Relaxed structures from a DFT study of CO adsorbed on Ni/Si-terminated NiSi(111) precovered with 5.2 Si per nm²

They can include metastable forms and reference structures, such as a clean host or a free molecule. Learned potentials proposed many of the starting structures, and made any amorphous part.

A slab (CNi42OSi54), relaxed in rev-vdW-DF2 with the first 51 atoms held:
98
Lattice="12.2077 0 0 -3.6401 9.4845 0 0 0 25" pbc="T T F"
Si 10.925 0.632 6
Si 5.643 3.794 6
Si 0.36 6.955 6
Ni 10.224 2.833 6.214
Ni 4.942 5.995 6.214
Ni -0.341 9.156 6.214
Si 5.426 0.475 6.349
Si 0.144 3.637 6.349
Si 7.069 6.798 6.349
Si 1.746 1.488 6.425
Si 8.671 4.65 6.425
Si 3.389 7.811 6.425
Ni 3.874 2.291 6.56
Ni -1.409 5.453 6.56
Ni 5.516 8.614 6.56
Si 8.455 1.331 6.774
Si 3.172 4.492 6.774
Si -2.11 7.654 6.774
Ni 6.365 2.25 7.511
Ni 1.083 5.412 7.511
Ni 8.008 8.573 7.511
Ni -0.119 1.743 7.78
Ni 6.806 4.905 7.78
Ni 1.523 8.066 7.78
Si 9.998 2.662 8.517
Si 4.716 5.824 8.517
Si -0.567 8.985 8.517
Ni 2.372 1.702 8.731
Ni 9.297 4.863 8.731
Ni 4.015 8.025 8.731
Si 6.102 0.357 8.942
Si 4.499 2.505 8.866
Si 0.82 3.518 8.942
Si -0.783 5.667 8.866
Si 7.745 6.68 8.942
Si 6.142 8.828 8.866
Ni 8.229 1.16 9.077
Ni 2.947 4.321 9.077
Ni -2.336 7.483 9.077
Si 0.603 0.2 9.291
Si 7.528 3.361 9.291
Si 2.246 6.522 9.291
Ni 10.721 1.119 10.028
Ni 5.438 4.28 10.028
Ni 0.156 7.441 10.028
Ni 4.236 0.612 10.296
Ni -1.046 3.773 10.296
Ni 5.879 6.934 10.296
Si 2.147 1.531 11.033
Si 9.072 4.692 11.033
Si 3.789 7.854 11.033
Ni 6.704 0.552 11.227
Ni 1.432 3.72 11.266
Ni 8.341 6.884 11.295
Si 8.841 1.345 11.396
Si 3.584 4.5 11.412
Si -0.111 5.561 11.419
Si -1.718 7.715 11.374
Si 5.178 2.366 11.501
Si 6.797 8.708 11.457
Ni 0.369 0.024 11.58
Ni 7.293 3.17 11.551
Ni 2.043 6.332 11.596
Si 6.593 5.382 11.821
Si 1.293 8.528 11.849
Si -0.309 2.226 11.879
Ni 2.858 0.013 12.523
Ni 9.805 3.133 12.535
Ni 4.536 6.299 12.518
Ni -1.986 5.849 12.79
Ni 4.898 8.917 12.815
Ni 3.316 2.588 12.852
Si 6.483 0.363 13.544
Si 1.272 3.589 13.624
Si 7.924 3.559 13.737
Ni 0.489 5.727 13.675
Si 8.15 6.726 13.714
Ni 7.31 8.892 13.714
Ni 5.789 2.525 13.844
Si 0.892 0.027 13.923
Si 9.396 1.239 13.993
Si 4.231 4.413 14.006
Si 2.644 6.241 13.96
Si -1.136 7.672 13.984
Ni 6.334 5.197 14.105
Si -1.191 4.247 14.225
Ni 1.088 8.235 14.16
Ni -0.655 2.012 14.275
Si 4.124 0.96 14.373
Si 5.685 7.374 14.373
Si 2.002 1.852 15.074
Si 3.514 8.202 15.114
Si 9.773 5.852 15.425
Si 7.551 1.876 15.487
Si 7.579 4.439 15.943
Si 0.014 6.643 15.866
C 11.322 2.013 16.052
O 11.129 1.999 17.186

A slab (CNi42OSi54), relaxed in rev-vdW-DF2 with the first 51 atoms held:
98
Lattice="12.2077 0 0 -3.6401 9.4845 0 0 0 25" pbc="T T F"
Si 10.925 0.632 6
Si 5.643 3.794 6
Si 0.36 6.955 6
Ni 10.224 2.833 6.214
Ni 4.942 5.995 6.214
Ni -0.341 9.156 6.214
Si 5.426 0.475 6.349
Si 0.144 3.637 6.349
Si 7.069 6.798 6.349
Si 1.746 1.488 6.425
Si 8.671 4.65 6.425
Si 3.389 7.811 6.425
Ni 3.874 2.291 6.56
Ni -1.409 5.453 6.56
Ni 5.516 8.614 6.56
Si 8.455 1.331 6.774
Si 3.172 4.492 6.774
Si -2.11 7.654 6.774
Ni 6.365 2.25 7.511
Ni 1.083 5.412 7.511
Ni 8.008 8.573 7.511
Ni -0.119 1.743 7.78
Ni 6.806 4.905 7.78
Ni 1.523 8.066 7.78
Si 9.998 2.662 8.517
Si 4.716 5.824 8.517
Si -0.567 8.985 8.517
Ni 2.372 1.702 8.731
Ni 9.297 4.863 8.731
Ni 4.015 8.025 8.731
Si 6.102 0.357 8.942
Si 4.499 2.505 8.866
Si 0.82 3.518 8.942
Si -0.783 5.667 8.866
Si 7.745 6.68 8.942
Si 6.142 8.828 8.866
Ni 8.229 1.16 9.077
Ni 2.947 4.321 9.077
Ni -2.336 7.483 9.077
Si 0.603 0.2 9.291
Si 7.528 3.361 9.291
Si 2.246 6.522 9.291
Ni 10.721 1.119 10.028
Ni 5.438 4.28 10.028
Ni 0.156 7.441 10.028
Ni 4.236 0.612 10.296
Ni -1.046 3.773 10.296
Ni 5.879 6.934 10.296
Si 2.147 1.531 11.033
Si 9.072 4.692 11.033
Si 3.789 7.854 11.033
Ni 6.712 0.565 11.234
Ni 1.442 3.737 11.204
Ni 8.355 6.884 11.267
Si 8.852 1.358 11.418
Si 3.58 4.538 11.386
Si -1.709 7.681 11.418
Si 5.179 2.386 11.475
Si -0.103 5.554 11.457
Si 6.805 8.71 11.452
Ni 0.383 0.017 11.608
Ni 7.299 3.192 11.579
Ni 2.028 6.348 11.613
Si -0.283 2.227 11.786
Si 6.59 5.4 11.812
Si 1.294 8.545 11.878
Ni 9.811 3.141 12.528
Ni 4.495 6.325 12.549
Ni -0.776 9.468 12.57
Ni 3.274 2.623 12.774
Ni -1.982 5.752 12.836
Ni 4.923 8.942 12.815
Si 6.524 0.411 13.541
Si 1.243 3.573 13.551
Si 8.131 6.752 13.622
Ni 7.331 8.913 13.713
Ni 5.796 2.556 13.821
Si 7.969 3.544 13.786
Ni 0.419 5.731 13.765
Ni -0.488 1.888 14.014
Si 4.182 4.401 13.967
Ni 6.282 5.15 14.048
Si 2.586 6.209 13.992
Si -2.716 9.404 13.991
Si 9.523 1.264 14.081
Si -1.123 7.551 14.068
Si 4.042 1.143 14.307
Si -1.151 4.045 14.314
Si 5.79 7.351 14.337
Ni 1.056 8.392 14.273
Si 3.637 8.134 14.957
Si 1.878 1.862 15.085
Si 9.227 5.503 15.317
Si 7.58 1.763 15.479
Si -0.668 5.811 15.942
Si 7.263 4.22 16.005
C 0.965 8.556 16.069
O 0.883 8.721 17.206

A slab (CNi42OSi54), relaxed in rev-vdW-DF2 with the first 51 atoms held:
98
Lattice="12.2077 0 0 -3.6401 9.4845 0 0 0 25" pbc="T T F"
Si 10.925 0.632 6
Si 5.643 3.794 6
Si 0.36 6.955 6
Ni 10.224 2.833 6.214
Ni 4.942 5.995 6.214
Ni -0.341 9.156 6.214
Si 5.426 0.475 6.349
Si 0.144 3.637 6.349
Si 7.069 6.798 6.349
Si 1.746 1.488 6.425
Si 8.671 4.65 6.425
Si 3.389 7.811 6.425
Ni 3.874 2.291 6.56
Ni -1.409 5.453 6.56
Ni 5.516 8.614 6.56
Si 8.455 1.331 6.774
Si 3.172 4.492 6.774
Si -2.11 7.654 6.774
Ni 6.365 2.25 7.511
Ni 1.083 5.412 7.511
Ni 8.008 8.573 7.511
Ni -0.119 1.743 7.78
Ni 6.806 4.905 7.78
Ni 1.523 8.066 7.78
Si 9.998 2.662 8.517
Si 4.716 5.824 8.517
Si -0.567 8.985 8.517
Ni 2.372 1.702 8.731
Ni 9.297 4.863 8.731
Ni 4.015 8.025 8.731
Si 6.102 0.357 8.942
Si 4.499 2.505 8.866
Si 0.82 3.518 8.942
Si -0.783 5.667 8.866
Si 7.745 6.68 8.942
Si 6.142 8.828 8.866
Ni 8.229 1.16 9.077
Ni 2.947 4.321 9.077
Ni -2.336 7.483 9.077
Si 0.603 0.2 9.291
Si 7.528 3.361 9.291
Si 2.246 6.522 9.291
Ni 10.721 1.119 10.028
Ni 5.438 4.28 10.028
Ni 0.156 7.441 10.028
Ni 4.236 0.612 10.296
Ni -1.046 3.773 10.296
Ni 5.879 6.934 10.296
Si 2.147 1.531 11.033
Si 9.072 4.692 11.033
Si 3.789 7.854 11.033
Ni 6.719 0.556 11.204
Ni 1.452 3.738 11.239
Ni 8.34 6.883 11.298
Si 8.851 1.338 11.436
Si 3.59 4.506 11.414
Si -0.111 5.555 11.431
Si -1.724 7.686 11.394
Si 5.167 2.369 11.499
Ni 7.287 3.161 11.543
Si 6.781 8.697 11.481
Ni 0.361 0.02 11.584
Ni 2.04 6.345 11.613
Si -0.28 2.233 11.8
Si 6.592 5.383 11.829
Si 1.279 8.531 11.834
Ni 9.815 3.129 12.505
Ni 4.53 6.298 12.526
Ni -0.796 9.481 12.532
Ni -1.98 5.776 12.831
Ni 3.312 2.59 12.872
Ni 4.894 8.936 12.876
Si 6.423 0.375 13.448
Si 1.226 3.539 13.584
Si 7.964 3.667 13.669
Ni 0.47 5.69 13.691
Si 8.183 6.732 13.72
Ni 7.319 8.883 13.729
Ni 5.817 2.519 13.854
Si -2.745 9.448 13.941
Ni -0.502 1.926 14.041
Si 4.247 4.402 14.017
Si 2.616 6.179 13.999
Si -1.119 7.633 13.975
Si 9.536 1.264 14.085
Ni 6.337 5.201 14.122
Ni 1.104 8.226 14.139
Si -1.169 4.104 14.306
Si 4.088 0.959 14.4
Si 5.709 7.361 14.385
Si 3.535 8.206 14.994
Si 1.924 1.82 15.077
Si 7.606 1.923 15.401
Si 9.749 5.778 15.42
Si -0.023 6.606 15.876
Si 7.587 4.335 15.95
C 7.199 0.202 16.405
O 6.987 0.075 17.572

A slab (CNi42OSi54), relaxed in rev-vdW-DF2 with the first 51 atoms held:
98
Lattice="12.2077 0 0 -3.6401 9.4845 0 0 0 25" pbc="T T F"
Si 10.925 0.632 6
Si 5.643 3.794 6
Si 0.36 6.955 6
Ni 10.224 2.833 6.214
Ni 4.942 5.995 6.214
Ni -0.341 9.156 6.214
Si 5.426 0.475 6.349
Si 0.144 3.637 6.349
Si 7.069 6.798 6.349
Si 1.746 1.488 6.425
Si 8.671 4.65 6.425
Si 3.389 7.811 6.425
Ni 3.874 2.291 6.56
Ni -1.409 5.453 6.56
Ni 5.516 8.614 6.56
Si 8.455 1.331 6.774
Si 3.172 4.492 6.774
Si -2.11 7.654 6.774
Ni 6.365 2.25 7.511
Ni 1.083 5.412 7.511
Ni 8.008 8.573 7.511
Ni -0.119 1.743 7.78
Ni 6.806 4.905 7.78
Ni 1.523 8.066 7.78
Si 9.998 2.662 8.517
Si 4.716 5.824 8.517
Si -0.567 8.985 8.517
Ni 2.372 1.702 8.731
Ni 9.297 4.863 8.731
Ni 4.015 8.025 8.731
Si 6.102 0.357 8.942
Si 4.499 2.505 8.866
Si 0.82 3.518 8.942
Si -0.783 5.667 8.866
Si 7.745 6.68 8.942
Si 6.142 8.828 8.866
Ni 8.229 1.16 9.077
Ni 2.947 4.321 9.077
Ni -2.336 7.483 9.077
Si 0.603 0.2 9.291
Si 7.528 3.361 9.291
Si 2.246 6.522 9.291
Ni 10.721 1.119 10.028
Ni 5.438 4.28 10.028
Ni 0.156 7.441 10.028
Ni 4.236 0.612 10.296
Ni -1.046 3.773 10.296
Ni 5.879 6.934 10.296
Si 2.147 1.531 11.033
Si 9.072 4.692 11.033
Si 3.789 7.854 11.033
Ni 6.697 0.55 11.241
Ni 1.443 3.731 11.22
Ni 8.339 6.871 11.316
Si 8.836 1.319 11.416
Si 3.579 4.502 11.406
Si -1.727 7.687 11.366
Si 5.163 2.372 11.502
Ni 7.286 3.16 11.544
Si -0.084 5.541 11.51
Si 6.787 8.697 11.477
Ni 0.362 0.015 11.598
Ni 2.035 6.341 11.608
Si -0.284 2.23 11.792
Si 6.592 5.373 11.82
Si 1.296 8.533 11.843
Ni 2.866 0.004 12.532
Ni 9.792 3.109 12.474
Ni 4.53 6.292 12.505
Ni -1.954 5.756 12.834
Ni 4.896 8.929 12.844
Ni 3.29 2.606 12.852
Si 1.188 3.55 13.549
Si 6.479 0.386 13.56
Si 7.943 3.525 13.717
Si 8.163 6.694 13.736
Ni 7.305 8.857 13.742
Ni 5.783 2.538 13.843
Si 2.635 6.27 13.936
Si -1.102 7.618 13.87
Ni -0.517 1.886 14.02
Si 4.204 4.422 14.024
Ni 0.432 5.679 14.018
Si -2.747 9.401 13.953
Si 9.507 1.24 14.097
Ni 6.33 5.166 14.099
Ni 1.088 8.277 14.157
Si -1.299 4.006 14.293
Si 4.078 1.012 14.377
Si 5.68 7.345 14.36
Si 1.893 1.815 15.033
Si 3.525 8.206 15.101
Si 9.734 5.75 15.416
Si 7.579 1.858 15.484
Si 7.539 4.378 15.935
C 0.626 5.524 15.974
Si -0.37 7.211 16.124
O 1.163 4.768 16.708

A slab (CNi42OSi54), relaxed in rev-vdW-DF2 with the first 51 atoms held:
98
Lattice="12.2077 0 0 -3.6401 9.4845 0 0 0 25" pbc="T T F"
Si 10.925 0.632 6
Si 5.643 3.794 6
Si 0.36 6.955 6
Ni 10.224 2.833 6.214
Ni 4.942 5.995 6.214
Ni -0.341 9.156 6.214
Si 5.426 0.475 6.349
Si 0.144 3.637 6.349
Si 7.069 6.798 6.349
Si 1.746 1.488 6.425
Si 8.671 4.65 6.425
Si 3.389 7.811 6.425
Ni 3.874 2.291 6.56
Ni -1.409 5.453 6.56
Ni 5.516 8.614 6.56
Si 8.455 1.331 6.774
Si 3.172 4.492 6.774
Si -2.11 7.654 6.774
Ni 6.365 2.25 7.511
Ni 1.083 5.412 7.511
Ni 8.008 8.573 7.511
Ni -0.119 1.743 7.78
Ni 6.806 4.905 7.78
Ni 1.523 8.066 7.78
Si 9.998 2.662 8.517
Si 4.716 5.824 8.517
Si -0.567 8.985 8.517
Ni 2.372 1.702 8.731
Ni 9.297 4.863 8.731
Ni 4.015 8.025 8.731
Si 6.102 0.357 8.942
Si 4.499 2.505 8.866
Si 0.82 3.518 8.942
Si -0.783 5.667 8.866
Si 7.745 6.68 8.942
Si 6.142 8.828 8.866
Ni 8.229 1.16 9.077
Ni 2.947 4.321 9.077
Ni -2.336 7.483 9.077
Si 0.603 0.2 9.291
Si 7.528 3.361 9.291
Si 2.246 6.522 9.291
Ni 10.721 1.119 10.028
Ni 5.438 4.28 10.028
Ni 0.156 7.441 10.028
Ni 4.236 0.612 10.296
Ni -1.046 3.773 10.296
Ni 5.879 6.934 10.296
Si 2.147 1.531 11.033
Si 9.072 4.692 11.033
Si 3.789 7.854 11.033
Ni 6.701 0.548 11.247
Ni 1.434 3.727 11.241
Ni 8.331 6.869 11.282
Si 8.849 1.324 11.428
Si 3.574 4.481 11.396
Si -0.127 5.557 11.429
Si -1.729 7.683 11.384
Si 5.163 2.361 11.515
Ni 7.286 3.154 11.542
Ni 0.365 0.007 11.564
Ni 2.026 6.333 11.591
Si 6.807 8.675 11.601
Si -0.3 2.223 11.803
Si 6.587 5.373 11.817
Si 1.292 8.528 11.854
Ni 9.791 3.141 12.51
Ni 4.515 6.269 12.473
Ni -0.792 9.482 12.521
Ni -1.992 5.804 12.828
Ni 3.282 2.593 12.863
Ni 4.911 8.933 12.894
Si 6.462 0.374 13.573
Si 1.209 3.565 13.589
Si 7.904 3.575 13.715
Ni 0.454 5.708 13.681
Si 8.109 6.686 13.68
Si 0.847 0.012 13.875
Ni 5.755 2.527 13.86
Si 2.607 6.256 13.939
Ni -0.548 1.961 14.045
Si 4.188 4.414 14.016
Si -1.178 7.664 13.982
Si 9.442 1.321 14.081
Ni 6.295 5.197 14.105
Ni 1.044 8.241 14.171
Ni 7.203 8.857 14.209
Si -1.194 4.129 14.303
Si 4.047 0.975 14.397
Si 5.454 7.28 14.406
Si 1.876 1.835 15.076
Si 3.358 8.21 15.222
Si 9.765 5.825 15.383
Si 7.544 1.948 15.498
Si 7.574 4.497 15.932
Si -0.012 6.618 15.855
C 7.298 8.832 15.998
O 7.434 8.823 17.141
